Relaxed structures from a DFT study of Al on Hf's site next to F on O's site in HfO2 (P21/c); on the O site with 3 Hf at a mean 2.08 Å

They can include metastable forms, forms that only their symmetry keeps from distorting, and reference structures, such as a clean host or a free molecule. Many lattices were held, and may come from another functional. Learned potentials proposed many of the starting structures, and made any amorphous part.

A supercell with the defect (1 Al, 1 F, 47 Hf and 95 O atoms, charge +1, net moment 1 μB), relaxed in HSE06:
144
Lattice="-4.2489 10.3633 -5.2169 4.2489 10.3633 5.2169 11.0918 -5.1816 -5.2374" pbc="T T T"
Al 7.72 5.1 -8.559
O 6.274 6.404 -8.092
O 6.681 3.82 -7.684
O 6.635 8.99 -7.722
O 8.466 5.999 -7.075
O 8.476 0.845 -7.024
O 3.384 6.075 -7.048
O 8.487 11.221 -7.047
Hf 5.078 4.966 -6.763
Hf 5.089 10.141 -6.746
Hf 7.336 7.521 -6.357
Hf 7.309 2.35 -6.284
Hf 2.187 7.56 -6.305
O 9.064 -1.766 -6.035
O 9.026 3.443 -6.017
O 3.906 3.471 -6.016
O 9.035 8.627 -6.048
O -1.212 8.66 -6.009
O 3.901 8.652 -6.025
O 10.716 -3.804 -5.527
O 5.751 6.448 -5.398
O 10.852 6.436 -5.357
O 10.869 11.694 -5.364
O 5.739 1.246 -5.332
O 10.856 1.233 -5.345
O 0.62 6.447 -5.337
O 0.603 11.634 -5.329
O 5.749 11.625 -5.345
O 6.211 3.923 -5.101
O 1.094 9.119 -5.107
O 6.221 9.111 -5.119
O 11.264 14.659 -4.963
O 8.057 6.886 -4.455
O 8.052 1.707 -4.41
O 2.946 6.893 -4.435
F -2.255 12.037 -4.414
O 2.926 12.086 -4.424
O 8.066 12.09 -4.43
Hf 4.663 7.994 -4.158
Hf 9.761 7.987 -4.157
Hf 9.763 -2.398 -4.107
Hf 4.649 2.807 -4.139
Hf 9.768 2.797 -4.141
Hf -0.495 8.026 -4.122
Hf -0.396 13.195 -4.116
Hf 4.653 13.17 -4.145
Hf 9.77 13.211 -4.142
Hf 6.872 0.204 -3.693
Hf 11.988 0.199 -3.712
Hf 1.755 5.419 -3.711
Hf 6.883 5.394 -3.713
Hf 11.976 5.393 -3.722
Hf 1.763 10.576 -3.699
Hf 6.881 10.583 -3.709
Hf 11.981 10.587 -3.705
Hf 6.867 15.762 -3.702
O 8.591 -0.882 -3.416
O 3.454 4.289 -3.398
O 8.591 4.3 -3.418
O -1.714 9.482 -3.383
O 3.473 9.486 -3.418
O 8.593 9.486 -3.426
O 8.567 14.649 -3.397
O 3.481 14.677 -3.415
O 5.309 6.506 -2.755
O 5.307 1.331 -2.724
O 10.435 1.316 -2.734
O 0.186 6.521 -2.724
O 10.418 6.512 -2.744
O 0.177 11.705 -2.734
O 5.308 11.695 -2.738
O 10.424 11.702 -2.738
O 5.309 16.878 -2.73
O 5.777 -1.334 -2.503
O 0.677 3.849 -2.509
O 5.777 3.845 -2.493
O 10.903 3.836 -2.509
O 0.647 9.035 -2.503
O 5.784 9.026 -2.505
O 10.907 9.025 -2.512
O 0.679 14.207 -2.511
O 5.785 14.21 -2.501
O 2.5 0.896 -1.803
O 7.616 0.865 -1.811
O 2.497 6.048 -1.821
O 12.717 6.038 -1.843
O 7.62 6.057 -1.828
O 2.491 11.229 -1.813
O 7.622 11.237 -1.825
O 2.511 16.43 -1.823
Hf 4.217 -0.208 -1.531
Hf -0.898 4.963 -1.523
Hf 4.214 4.968 -1.545
Hf 9.335 4.962 -1.54
Hf -0.9 10.134 -1.525
Hf 4.217 10.142 -1.536
Hf 9.336 10.147 -1.544
Hf -0.891 15.337 -1.526
Hf 4.236 15.326 -1.531
Hf 1.338 2.426 -1.169
Hf 6.449 2.367 -1.097
Hf 11.562 2.366 -1.094
Hf 1.321 7.549 -1.086
Hf 11.551 7.548 -1.1
Hf 6.448 7.557 -1.103
Hf 1.326 12.731 -1.086
Hf 6.446 12.732 -1.096
Hf 1.373 17.899 -1.106
O 3.034 3.447 -0.764
O 13.312 3.433 -0.823
O 8.153 3.465 -0.807
O 3.04 8.633 -0.81
O 8.157 8.652 -0.807
O 3.033 13.834 -0.814
O 4.886 6.433 -0.138
O 9.987 6.437 -0.13
O 4.873 11.62 -0.133
O 0.266 3.889 0.122
O 5.342 3.922 0.121
O 10.473 3.923 0.099
O 0.242 9.092 0.115
O 5.346 9.104 0.118
O 10.476 9.1 0.098
O 0.23 14.322 0.107
O 5.347 14.294 0.101
O 2.08 6.867 0.788
O 7.188 6.905 0.787
O 12.294 6.891 0.786
O 2.063 12.084 0.793
O 7.181 12.073 0.789
O 2.052 17.284 0.801
Hf 3.784 7.974 1.07
Hf 8.904 7.993 1.07
Hf 3.775 13.175 1.055
Hf 6.025 5.407 1.504
Hf 6.009 10.578 1.514
O 2.596 4.251 1.824
O 2.607 9.476 1.791
O 7.714 9.485 1.814
O 2.615 14.683 1.804
O 4.45 6.495 2.473
O 4.449 11.708 2.464
O 4.91 9.014 2.758
Hf 3.33 10.124 3.663
